Relaxed surfaces of LaYO3 (R-3)

Miller indices refer to the conventional cell with roughly a = 15.5 Å, c = 19.0 Å. A slab's termination, or an adsorbate's site, needn't be the most stable one. Unless it was free, the lattice is the bulk crystal's, which may come from another functional.

A (0001) slab (32 La, 96 O and 32 Y atoms), relaxed in r2SCAN with the first 74 atoms held:
160
Lattice="15.4689 0 0 -7.7345 13.3965 0 0 0 27.289" pbc="T T F"
O 7.989 0.222 11.215
O 2.149 3.753 11.238
O 3.932 6.367 11.215
O 11.282 6.808 11.215
O -5.559 9.659 11.238
O 3.41 13.381 11.238
O 0.179 6.658 11.511
O -2.058 9.912 11.511
O 1.879 10.223 11.511
Y 6.037 1.317 11.818
Y 11.31 4.57 11.818
Y 5.856 7.51 11.818
La -2.019 7.533 11.904
La 2.22 7.882 11.904
La -0.201 11.378 11.904
Y 0 4.465 12.022
Y 7.734 4.465 12.022
Y -3.867 11.164 12.022
Y 3.867 11.164 12.022
La 13.249 1.049 12.14
La 2.019 1.398 12.14
La 7.936 10.949 12.14
Y 9.613 1.421 12.226
Y 4.158 4.361 12.226
Y 9.432 7.614 12.226
O -0.179 2.273 12.534
O 5.856 12.105 12.534
O -5.676 12.415 12.534
O 4.187 2.123 12.829
O 11.537 2.564 12.829
O -2.149 5.178 12.806
O 7.48 8.709 12.829
O 4.324 8.946 12.806
O -2.175 12.668 12.806
O 7.632 2.407 13.057
O 9.568 5.407 13.057
O 6.002 5.583 13.057
O 1.875 7.791 14.232
O -1.925 7.877 14.232
O 0.05 11.125 14.232
O 0.345 4.671 14.307
O -3.862 10.762 14.307
O 3.517 11.36 14.307
O 9.772 0.749 14.417
O 3.497 4.559 14.417
O 9.934 8.088 14.417
O 13.498 0.971 14.598
O 1.826 1.221 14.598
O 7.879 11.204 14.598
La -0.161 2.438 15.047
Y -1.666 5.707 15.018
Y 3.625 9.1 15.018
Y -1.959 11.986 15.018
La 5.703 12.038 15.047
La -5.543 12.317 15.047
La 3.867 2.233 15.228
La 11.602 2.233 15.228
La 0 8.931 15.228
La 7.734 8.931 15.228
La 7.895 2.027 15.409
La 5.543 5.545 15.409
La 9.766 5.824 15.409
Y 1.959 5.876 15.438
Y -3.625 8.762 15.438
Y 1.666 12.155 15.438
O 5.908 3.244 15.858
O 9.705 3.494 15.858
O 7.59 6.658 15.858
O -2.037 3.716 16.039
O 5.535 9.774 16.039
O -3.497 13.303 16.039
O -3.517 6.502 16.149
O 3.862 7.1 16.149
O -0.345 13.191 16.149
O -0.065 2.307 7.851
O 5.769 12.187 7.851
O -5.704 12.299 7.851
O 11.649 1.942 8.163
O 3.592 2.337 8.163
O 7.825 2.287 8.177
O 5.803 5.476 8.177
O 9.575 5.633 8.177
O 7.962 9.118 8.163
La 0 0 8.351
O 2.088 5.271 8.356
O -4.214 8.952 8.356
O 2.125 12.569 8.356
La 5.687 3.139 8.626
La 9.907 3.356 8.626
La 7.609 6.902 8.626
Y 3.483 0.203 8.837
Y 13.551 2.915 8.837
Y 6.169 10.278 8.837
La 7.814 0.099 8.867
La 3.913 6.58 8.867
La 11.476 6.718 8.867
Y 1.652 3.179 8.975
Y -5.807 10.376 8.975
Y 4.155 13.238 8.975
La 0.239 6.429 9.097
La -2.286 9.975 9.097
La 2.047 10.389 9.097
O -1.786 7.663 9.364
O 1.992 8.018 9.364
O -0.205 11.112 9.364
O 5.58 0.817 9.652
O 11.971 4.424 9.652
O 5.652 8.155 9.652
O 1.781 1.015 9.847
O 13.699 1.034 9.847
O -0.387 4.316 9.818
O 4.19 10.903 9.818
O 7.723 11.347 9.847
O -3.803 11.574 9.818
O 9.46 3.345 10.967
O 5.901 3.532 10.967
O 7.843 6.52 10.967
O -0.058 6.736 16.269
O 1.93 9.978 16.269
O -1.872 10.079 16.269
O 0.082 2.032 17.345
O -6.015 12.31 17.345
O 5.934 12.451 17.345
O 11.574 1.92 17.604
O 3.61 2.413 17.604
O 2.196 5.214 17.615
O -4.317 8.888 17.615
O 8.019 9.063 17.604
O 2.121 12.691 17.615
O 8 2.189 18.014
O 5.631 5.374 18.014
O 9.573 5.833 18.014
Y 3.57 0.083 18.299
La 5.742 2.949 18.287
Y 13.613 3.05 18.299
La 10.044 3.498 18.287
Y -3.737 6.687 18.275
Y 3.812 6.816 18.275
La 7.418 6.95 18.287
Y 6.021 10.264 18.299
Y -0.074 13.29 18.275
Y 1.597 3.046 18.48
Y -5.895 10.49 18.48
Y 4.298 13.257 18.48
Y 0 0 18.624
La 0.169 6.461 18.614
La -2.223 10.02 18.614
La 2.055 10.312 18.614
O 5.676 0.693 18.828
O 12.031 4.57 18.828
O 5.496 8.134 18.828
O -1.884 7.691 18.93
O 2.015 7.92 18.93
O -0.132 11.182 18.93
O -0.144 4.255 19.127
O 4.122 11.144 19.127
O -3.978 11.394 19.127
O 1.845 1.051 19.339
O 13.636 1.072 19.339
O 7.722 11.273 19.339

A (02-21) slab (32 La, 96 O and 32 Y atoms), relaxed in r2SCAN with the first 73 atoms held:
160
Lattice="15.4689 0 0 -7.7345 13.5787 0 0 0 27.4262" pbc="T T F"
O 12.059 2.305 11.335
O -0.102 9.383 11.268
O 5.86 5.902 11.397
O -1.826 12.304 11.398
O 9.659 5.874 11.479
O -3.548 9.074 11.461
O -0.255 2.248 11.566
O -2.2 5.629 11.617
Y 11.36 4.444 11.918
Y -1.698 7.854 11.89
La 9.753 8.185 11.919
Y 1.878 8.274 11.926
La 7.574 11.273 11.892
La 9.955 1.102 12.044
La 0 4.587 12.146
La 7.734 4.587 12.146
La -3.867 11.376 12.146
La 3.867 11.376 12.146
La 5.514 8.071 12.248
Y 13.591 0.899 12.366
La 5.716 0.988 12.373
Y 1.698 1.319 12.402
Y 4.109 4.729 12.374
La 0.161 11.479 12.399
O 2.2 3.544 12.675
O 0.255 6.925 12.725
O 3.548 0.099 12.831
O 5.809 3.299 12.813
O 9.609 3.271 12.895
O -5.908 10.448 12.894
O 3.41 6.868 12.957
O 7.836 13.369 13.024
O 7.914 0.328 13.07
O 5.764 10.366 13.13
O 3.932 13.532 13.248
O 2.037 10.123 13.281
O -2.175 8.115 14.146
O 11.597 4.854 14.178
O 9.793 7.775 14.295
O -0.144 4.434 14.5
O 7.684 4.806 14.545
O 13.737 1.436 14.594
O 5.856 7.672 14.588
O -3.497 11.376 14.61
O 4.218 4.657 14.743
O 1.834 1.378 14.76
O -0.345 11.444 14.751
O 5.585 1.066 14.893
Y 6.068 3.328 15.122
La 2.031 3.736 15.14
Y 9.693 3.78 15.1
La -0.201 6.839 15.067
Y -4.158 13.511 15.143
La -5.543 10.116 15.215
Y 0 0.09 15.309
Y 7.734 0.09 15.309
Y -3.867 6.88 15.309
Y 3.867 6.88 15.309
La 13.277 3.644 15.403
Y 11.893 0.249 15.474
Y -1.959 9.98 15.517
La 5.703 10.024 15.478
Y 1.666 10.431 15.496
La 7.936 6.921 15.55
O 2.149 12.694 15.724
O 8.08 2.316 15.866
O 3.517 9.102 15.874
O 5.9 12.382 15.857
O 11.232 2.383 16.008
O 1.879 6.087 16.029
O -6.002 12.324 16.024
O 0.05 8.954 16.072
O 7.879 9.326 16.118
O 3.764 0.221 8.062
O 2.071 3.308 8.11
O 5.592 3.504 8.075
O -0.062 13.507 8.167
O -0.027 0.108 8.331
O 13.541 3.171 8.47
O 4.197 6.889 8.493
O 1.889 10.33 8.507
O -1.727 10.356 8.5
O 11.963 0.03 8.557
O 7.468 6.904 8.63
La 7.425 2.227 8.699
O 5.616 10.081 8.679
La 1.997 12.724 8.753
Y 3.874 2.321 8.921
La 2.298 5.495 8.857
Y 3.624 8.952 8.925
Y 6.086 12.344 8.874
La -2.151 12.643 8.947
Y -5.757 12.888 8.941
La 0.209 2.342 9.075
Y 5.796 5.451 9.146
Y 7.604 9.042 9.07
Y 0.03 9.189 9.121
Y 11.734 2.197 9.171
La -2.023 5.377 9.17
Y 9.342 5.902 9.294
Y -3.513 9.296 9.284
O 9.985 8.123 9.354
O 11.2 4.551 9.486
O -1.812 7.749 9.513
O 8.11 11.225 9.574
O 9.647 1.532 9.687
O 1.696 7.743 9.72
O -4.255 11.347 9.738
O 7.855 4.34 9.764
O 0.133 4.836 9.777
O 5.742 1.391 10.008
O 2.132 1.048 10.22
O 3.808 4.392 10.157
O 5.722 12.619 11.037
O 3.795 9.226 11.079
O 1.977 12.391 11.107
O 7.568 8.816 11.216
O 9.906 5.661 16.43
O -2.072 5.983 16.351
O -3.845 8.885 16.383
O 5.67 3.568 17.295
O 3.828 0.233 17.355
O -0.164 0.425 17.531
O 1.983 3.376 17.502
O 4.351 6.898 17.541
O -0.184 13.345 17.518
O 13.576 3.262 17.744
O -1.807 10.464 17.702
O 1.912 10.496 17.824
O 11.966 0.056 17.861
O 7.437 6.952 17.864
Y 3.576 8.945 18.049
O 5.448 10.196 17.992
Y 6.106 12.411 18.037
La 1.988 12.829 18.155
Y -5.872 12.835 18.271
La 7.527 2.244 18.35
La 11.451 2.491 18.408
Y 5.841 5.377 18.452
La 2.215 5.665 18.476
La -0.019 9.069 18.451
La 7.846 9.226 18.513
Y -3.686 9.252 18.534
La -2.333 12.672 18.51
Y 9.44 5.895 18.591
La 0.245 2.518 18.687
La -2.009 5.609 18.709
La 3.861 2.356 18.756
O 9.89 8.098 18.907
O -4.31 11.319 18.895
O 7.912 11.474 18.868
O 1.896 7.928 19.023
O 9.594 1.361 19.057
O 7.837 4.486 19.065
O 11.287 4.736 19.071
O -1.975 7.945 19.103
O 0.087 4.853 19.239
O 1.953 1.148 19.443
O 5.758 1.194 19.421
O 4.06 4.632 19.461

A (01-12) slab (32 La, 96 O and 32 Y atoms), relaxed in r2SCAN with the first 62 atoms held:
160
Lattice="10.9942 0 0 0 15.4689 0 0 0 29.8383" pbc="T T F"
Y 2.36 1.959 11.937
Y 7.851 9.613 11.927
La 2.419 9.766 11.944
O 6.929 4.187 12.007
O 6.566 7.632 12.027
O 9.594 11.145 11.961
La 2.645 5.543 12.106
O 1.436 11.952 12.15
La 8.203 13.249 12.073
O 1.201 15.419 12.074
O 9.623 2.058 13.577
La 5.38 15.308 13.624
O 9.259 5.559 13.651
La 10.833 7.533 13.67
O 4.049 9.705 13.667
O 3.763 13.431 13.684
O 4.252 5.908 13.813
O 9.876 13.59 13.758
La 5.441 3.867 13.891
Y 10.938 3.867 13.891
La 5.441 11.602 13.891
Y 10.938 11.602 13.891
O 6.63 1.826 13.969
O 1.007 9.613 14.024
La 0.05 0.201 14.112
O 1.624 2.175 14.132
O 7.119 9.772 14.098
O 6.834 13.498 14.115
O 1.259 5.676 14.206
La 5.503 7.895 14.158
O 9.446 11.251 15.633
La 8.238 2.192 15.676
O 9.681 7.785 15.709
La 2.679 9.955 15.709
O 4.317 0.102 15.756
O 3.953 3.548 15.776
Y 8.523 5.776 15.846
O 1.288 12.059 15.822
La 8.464 13.438 15.839
O 6.858 4.237 15.907
La 2.963 5.716 15.913
Y 3.031 13.591 15.856
O 9.403 0.144 15.96
O 9.932 3.872 15.982
O 4.312 11.666 16.033
O 1.467 15.214 15.978
Y 2.708 1.698 16.127
O 6.884 7.389 16.061
O 3.903 7.914 16.103
Y 8.141 9.401 16.088
Y 10.868 11.36 17.529
O 6.754 13.635 17.506
O 6.897 1.732 17.609
O 1.046 2.2 17.631
Y 5.42 3.576 17.571
O 1.325 5.809 17.603
O 6.422 9.884 17.576
O 1.396 9.609 17.653
Y 5.385 0 17.798
La 10.882 0 17.798
Y 5.385 7.734 17.798
La 10.882 7.734 17.798
La 8.28 10.02 7.899
O 9.801 15.418 7.903
La 2.889 2.411 7.999
O 9.248 3.537 8.009
O 4.503 7.756 8.031
La 8.522 5.672 8.099
O 9.243 7.875 8.091
O 3.883 11.316 8.059
O 4.422 3.973 8.244
O 7.02 11.954 8.245
La 3.247 13.465 8.182
Y 3.199 5.939 8.303
Y 8.58 13.567 8.302
O 3.828 0.268 8.354
Y 8.333 1.547 8.441
O 1.585 4.336 8.378
O 1.713 7.515 8.358
O 9.827 11.524 8.354
Y 2.991 9.341 8.476
O 7.092 15.111 8.546
Y 10.965 3.652 9.712
O 6.907 5.871 9.673
Y 5.54 11.337 9.72
O 1.532 13.476 9.679
O 1.576 1.912 9.799
O 6.543 2.151 9.82
La 10.973 7.824 9.802
O 7.055 9.493 9.768
O 1.213 9.959 9.832
La 0.138 15.453 9.831
Y 5.49 0.097 9.942
Y 5.582 7.728 9.968
O 9.79 5.581 10.05
O 4.445 13.362 10.134
O 9.601 1.801 10.203
Y 5.507 4.131 10.224
O 9.587 13.65 10.229
O 4.081 6.019 10.286
O 4.185 9.52 10.309
Y 0.031 11.815 10.258
Y 8.2 6.055 11.674
O 6.543 11.543 11.735
Y 2.737 13.819 11.715
O 6.946 15.297 11.71
O 3.971 0.337 11.755
O 0.899 3.857 11.802
O 1.449 7.586 11.769
O 9.404 7.989 11.803
La 7.931 1.987 11.905
O 4.021 3.484 11.862
O 9.365 5.879 17.95
O 9.731 13.273 17.928
Y 10.916 4.118 17.972
O 4.365 5.594 17.966
O 9.428 9.664 18.019
Y 5.358 11.907 18.009
O 3.877 13.742 18.007
O 4.008 1.83 18.113
Y 2.693 6.05 19.485
O 3.903 8.054 19.514
O 0.947 11.648 19.508
Y 8.113 13.756 19.453
O 9.318 0.24 19.629
O 6.481 3.837 19.573
O 6.833 7.548 19.556
Y 7.771 1.882 19.714
O 9.49 3.452 19.687
Y 2.308 9.682 19.713
O 1.32 15.308 19.724
La 7.803 9.734 19.786
O 3.964 11.256 19.752
O 6.464 15.378 19.84
La 2.335 1.969 19.886
O 1.352 4.177 19.901
O 1.11 7.674 19.916
O 6.779 11.922 19.864
La 8.136 5.59 20.023
La 2.621 13.361 20.087
O 9.311 13.156 21.192
Y 10.821 3.847 21.33
O 3.833 5.571 21.282
O 9.648 9.633 21.26
O 4.091 1.813 21.438
La 5.311 7.471 21.415
Y 10.905 11.59 21.392
O 10.023 5.897 21.532
La 10.74 15.165 21.518
La 5.415 3.848 21.648
La 5.325 11.584 21.591
O 4.414 13.692 21.636
O 0.571 1.889 21.726
O 6.245 9.568 21.711
O 7.034 2.007 21.791
O 1.47 9.876 21.754
La 5.548 0.226 21.892
O 6.689 5.732 21.887
La 0.044 8.026 21.875
O 1.082 13.354 21.898

A (11-20) slab (32 La, 96 O and 32 Y atoms), relaxed in r2SCAN with the first 65 atoms held:
160
Lattice="10.9942 0 0 0.2235 15.6254 0 0 0 29.7879" pbc="T T F"
O 4.161 4.13 11.917
Y 2.583 13.673 11.929
O 1.507 0.144 12.013
O 1.119 3.773 12.009
Y 7.963 5.871 12.01
O 9.781 15.43 11.963
O 4.241 7.521 12.054
O 6.854 11.641 12.062
Y 8.253 1.71 12.222
O 7.121 8.002 12.156
Y 2.932 9.483 12.19
O 4.221 13.889 13.543
O 9.527 5.993 13.633
O 4.014 1.694 13.709
La 5.614 3.64 13.727
O 9.627 9.65 13.744
La 0.273 11.498 13.687
O 9.793 2.089 13.838
O 4.54 9.854 13.786
La 0 0 13.888
Y 5.497 0 13.888
La 0.112 7.813 13.888
Y 5.609 7.813 13.888
O 1.425 13.537 13.938
O 6.678 5.771 13.99
O 1.591 5.975 14.032
La 5.603 11.986 14.049
La 10.945 4.128 14.089
O 1.691 9.632 14.143
O 7.203 13.931 14.067
O 6.996 1.736 14.233
Y 8.286 6.142 15.586
O 4.097 7.624 15.62
Y 2.965 13.916 15.554
O 4.364 3.984 15.714
O 6.977 8.105 15.722
O 1.437 0.195 15.813
Y 8.635 1.952 15.847
Y 3.255 9.754 15.766
O 10.099 11.852 15.767
O 9.71 15.481 15.763
La 3.074 1.885 15.907
O 1.371 3.592 15.946
La 8.687 9.772 15.919
O 7.057 11.495 15.859
O 3.987 11.926 15.925
O 4.684 15.404 16.037
O 9.37 4.147 16.063
La 2.756 5.691 16.08
O 9.949 7.646 16.088
La 8.427 13.537 16.108
O 1.512 9.789 17.298
O 6.97 1.891 17.385
O 7.041 5.791 17.436
O 1.66 13.46 17.405
Y 5.574 7.586 17.464
Y 0.238 15.357 17.513
O 4.535 9.577 17.691
O 10.044 1.816 17.75
Y 0.056 3.906 17.755
La 5.553 3.906 17.755
O 1.062 5.997 17.76
Y 0.168 11.719 17.755
La 5.665 11.719 17.755
O 6.794 13.861 17.82
O 4.438 11.7 7.949
O 3.924 15.508 8.022
O 7.024 0.199 8.136
O 3.699 4.034 8.143
O 10.008 3.953 8.064
Y 2.798 6.062 8.096
O 9.445 7.758 8.084
O 1.588 7.906 8.062
La 8.657 1.961 8.179
La 3.141 9.667 8.221
Y 8.523 14.015 8.168
Y 3.095 1.935 8.285
O 7.155 3.649 8.32
La 2.899 13.411 8.326
La 8.46 5.655 8.374
Y 8.894 9.807 8.373
O 9.416 11.974 8.426
O 1.656 11.314 8.476
O 10.058 15.398 8.464
O 4.343 7.336 8.668
O 1.385 1.973 9.576
O 7.119 9.679 9.573
Y 5.669 15.417 9.636
O 1.508 5.633 9.733
Y 0.127 7.56 9.675
O 7.144 13.599 9.748
La 5.548 4.016 9.86
La 5.662 11.689 9.903
O 4.414 1.807 9.966
Y 11.018 3.877 10.014
Y 0.207 11.775 10.019
O 1.21 13.805 10.03
O 6.769 6.069 10.055
O 10.166 9.649 10.071
Y 0.007 0.24 10.277
Y 5.645 7.996 10.333
O 4.176 9.827 10.323
O 4.213 13.648 10.29
O 9.547 2.133 10.354
O 9.7 5.796 10.406
O 6.492 0.207 11.744
La 2.805 2.123 11.74
O 1.256 7.984 11.664
La 8.435 9.964 11.771
O 1.852 11.494 11.765
O 7.239 3.713 11.864
La 2.539 5.868 11.883
O 9.834 12.039 11.862
La 8.122 13.747 11.909
Y 5.548 0.243 17.95
Y 11.102 8.098 17.984
O 4.061 2.034 18.055
O 4.115 5.931 18.1
O 9.682 9.969 18.103
O 9.806 13.636 18.186
O 1.163 0.149 19.448
O 6.731 8.023 19.377
La 2.933 9.921 19.434
La 8.392 2.136 19.472
O 1.714 3.668 19.492
O 9.742 4.19 19.545
La 8.085 5.909 19.614
La 2.654 13.662 19.626
Y 2.451 5.854 19.709
O 7.317 11.51 19.657
O 4.283 11.931 19.66
O 4.366 15.373 19.732
O 7.032 0.184 19.842
O 6.732 3.869 19.842
O 9.739 7.631 19.791
O 1.599 7.977 19.788
O 1.213 11.637 19.761
Y 8.07 13.651 19.808
Y 2.862 1.727 20
Y 8.444 9.578 20.045
O 4.234 5.952 21.084
O 9.77 13.711 21.248
Y 5.528 0.019 21.306
Y 5.697 7.847 21.3
O 4.2 9.471 21.312
O 9.605 1.827 21.412
O 4.661 2.085 21.39
La 0.202 3.623 21.385
O 1.02 5.778 21.545
La 0.172 7.848 21.543
O 10.145 9.943 21.479
La 5.742 11.389 21.484
La 0.081 0.031 21.568
O 6.466 13.63 21.566
La 5.533 4.289 21.735
O 7.034 6.07 21.717
La 11.113 12.037 21.729
O 1.527 1.817 21.78
O 7.028 9.523 21.773
O 1.702 13.734 21.765
